Relaxed structures: Pa-3 PdSb2(100) on P4/nmm LaOF(001)

2 cells of PdSb2(100) on 5 of LaOF(001), with [01-1] along [120]; the film is strained by −1.2% and −1.2% in the plane and +1.2% along its normal. The learned potential PET-MAD placed the film on the substrate, for up to three pairs of terminations. DFT then relaxed up to 6 Å on each side of the interface, with the rest of the substrate held and the rest of the film rigid, and the same atoms of each slab alone.

The interface (40 F, 40 La, 40 O, 16 Pd and 32 Sb atoms), relaxed in r2SCAN+rVV10:
168
Lattice="4.0587 8.1174 0 -8.1174 4.0587 0 0 0 50.4" pbc="T T F"
F -8.092 4.056 7.36
F -4.033 4.056 7.36
F 0.025 4.056 7.36
F -4.033 8.115 7.36
F 0.025 8.115 7.36
La -0.001 2.022 8.716
La -4.06 6.081 8.716
La -0.001 6.081 8.716
La -4.06 10.14 8.716
La -0.001 10.14 8.716
O -2.03 2.029 9.871
O -6.089 6.087 9.871
O -2.03 6.087 9.871
O 2.029 6.087 9.871
O -2.03 10.146 9.871
O -0.001 0.001 10.111
O -4.059 4.059 10.111
O -0.001 4.06 10.111
O -4.059 8.118 10.111
O -0.001 8.118 10.111
La -6.094 4.058 11.25
La -2.035 4.058 11.25
La 2.024 4.058 11.25
La -2.035 8.117 11.25
La 2.024 8.117 11.25
F 0 0 12.911
F -2.029 2.029 12.911
F -4.059 4.059 12.911
F 0 4.059 12.911
F -6.088 6.088 12.911
F -2.029 6.088 12.911
F 2.029 6.088 12.911
F -4.059 8.117 12.911
F 0 8.117 12.911
F -2.029 10.147 12.911
La -4.059 2.029 14.555
La 0 2.029 14.555
La -4.059 6.088 14.555
La 0 6.088 14.555
La -4.059 10.147 14.555
O 0 0 15.81
O -2.029 2.029 15.81
O -4.059 4.059 15.81
O 0 4.059 15.81
O -6.088 6.088 15.81
O -2.029 6.088 15.81
O 2.029 6.088 15.81
O -4.059 8.117 15.81
O 0 8.117 15.81
O -2.029 10.147 15.81
La -6.088 4.059 17.064
La -2.029 4.059 17.064
La 2.029 4.059 17.064
La -2.029 8.117 17.064
La 2.029 8.117 17.064
F 0 0 18.708
F -2.029 2.029 18.708
F -4.059 4.059 18.708
F 0 4.059 18.708
F -6.088 6.088 18.708
F -2.029 6.088 18.708
F 2.029 6.088 18.708
F -4.059 8.117 18.708
F 0 8.117 18.708
F -2.029 10.147 18.708
La -4.059 2.029 20.352
La 0 2.029 20.352
La -4.059 6.088 20.352
La 0 6.088 20.352
La -4.059 10.147 20.352
O 0 0 21.607
O -2.029 2.029 21.607
O -4.059 4.059 21.607
O 0 4.059 21.607
O -6.088 6.088 21.607
O -2.029 6.088 21.607
O 2.029 6.088 21.607
O -4.059 8.117 21.607
O 0 8.117 21.607
O -2.029 10.147 21.607
La -6.088 4.059 22.861
La -2.029 4.059 22.861
La 2.029 4.059 22.861
La -2.029 8.117 22.861
La 2.029 8.117 22.861
F 0 0 24.505
F -2.029 2.029 24.505
F -4.059 4.059 24.505
F 0 4.059 24.505
F -6.088 6.088 24.505
F -2.029 6.088 24.505
F 2.029 6.088 24.505
F -4.059 8.117 24.505
F 0 8.117 24.505
F -2.029 10.147 24.505
La -3.992 2.015 26.147
La -0.036 6.087 26.103
La -4.042 10.138 26.125
La 0.023 2.012 26.225
La -4.083 6.092 26.168
O -4.025 4.032 27.344
O 0.002 4.084 27.34
O -2.063 6.099 27.332
O 2.007 6.086 27.303
O -1.98 10.125 27.305
O -1.984 2.003 27.502
O -6.082 6.073 27.52
O -4.074 8.148 27.47
O 0.018 8.103 27.502
O -4.03 12.118 27.5
La 2.064 8.003 28.629
La -2.061 8.146 28.63
La -5.933 3.933 28.66
La -1.998 4.135 28.715
La 1.935 4.147 28.671
F -1.632 6.171 30.024
F 0.009 3.835 30.139
F 2.391 6.097 30.066
F -2.119 10.102 30.136
F -3.968 4.22 30.163
Sb -4.18 7.556 31.642
Sb -2.096 1.532 31.708
Sb -6.814 5.348 31.682
Sb -0.58 7.354 31.902
Pd -2.302 9.199 32.54
Pd -0.262 3.158 32.624
Pd -4.329 5.097 32.57
Pd 1.883 7.171 32.638
Sb -4.285 2.542 33.248
Sb 1.852 4.612 33.214
Sb -3.735 11.3 33.225
Sb -1.795 5.188 33.268
Sb -2.998 8.146 34.847
Sb -0.969 2.067 34.892
Sb -5.502 5.576 34.865
Sb 0.516 7.655 34.877
Pd -3.486 2.067 35.737
Pd -7.529 4.082 35.708
Pd -1.455 6.113 35.731
Pd -5.497 8.141 35.699
Sb 2.586 6.626 36.527
Sb -1.972 10.155 36.541
Sb 0.076 4.087 36.552
Sb -3.482 4.592 36.561
Sb -2.445 1.561 38.135
Sb -7.014 5.103 38.139
Sb -0.926 7.132 38.139
Sb -4.474 7.649 38.135
Pd -0.408 3.068 38.974
Pd -4.475 5.122 38.972
Pd 1.613 7.152 38.972
Pd -2.438 9.156 38.974
Sb -4.515 2.592 39.82
Sb 1.573 4.622 39.82
Sb -1.958 5.068 39.824
Sb -3.987 11.156 39.824
Sb -0.624 2.185 41.524
Sb -5.176 5.696 41.523
Sb 0.912 7.725 41.523
Sb -2.654 8.273 41.524
Pd -3.189 2.188 42.038
Pd -7.226 4.156 42.044
Pd -1.138 6.186 42.044
Pd -5.219 8.276 42.038
Sb 0.477 4.357 43.056
Sb -2.993 4.618 43.055
Sb 3.095 6.647 43.055
Sb -1.552 10.446 43.056

The strained slab of Pa-3 PdSb2(100) alone (16 Pd and 32 Sb atoms), relaxed in r2SCAN+rVV10:
48
Lattice="4.0587 8.1174 0 -8.1174 4.0587 0 0 0 25.6" pbc="T T F"
Sb -1.799 1.588 7.186
Sb -6.458 5.419 7.186
Sb -0.37 7.448 7.186
Sb -3.828 7.676 7.186
Pd 0.031 3.175 8.15
Pd -4.042 5.247 8.151
Pd 2.046 7.277 8.151
Pd -1.999 9.263 8.15
Sb -4.012 2.676 8.647
Sb 2.076 4.705 8.647
Sb -1.488 5.25 8.648
Sb -3.518 11.338 8.648
Sb -0.913 2.017 10.331
Sb -5.493 5.608 10.331
Sb 0.595 7.637 10.331
Sb -2.942 8.105 10.331
Pd -3.412 2.068 11.177
Pd -7.461 4.067 11.178
Pd -1.373 6.097 11.178
Pd -5.441 8.156 11.177
Sb 0.132 4.062 11.994
Sb -3.43 4.598 11.994
Sb 2.658 6.627 11.994
Sb -1.898 10.151 11.994
Sb -2.389 1.551 13.594
Sb -6.958 5.093 13.598
Sb -0.87 7.122 13.598
Sb -4.419 7.639 13.594
Pd -0.353 3.058 14.433
Pd -4.419 5.112 14.431
Pd 1.669 7.142 14.431
Pd -2.382 9.146 14.433
Sb -4.459 2.582 15.279
Sb 1.629 4.612 15.279
Sb -1.903 5.058 15.283
Sb -3.932 11.146 15.283
Sb -0.569 2.175 16.983
Sb -5.121 5.686 16.982
Sb 0.967 7.715 16.982
Sb -2.598 8.263 16.983
Pd -3.134 2.178 17.497
Pd -7.17 4.146 17.503
Pd -1.082 6.176 17.503
Pd -5.163 8.266 17.497
Sb 0.532 4.348 18.515
Sb -2.938 4.608 18.514
Sb 3.15 6.637 18.514
Sb -1.497 10.436 18.515
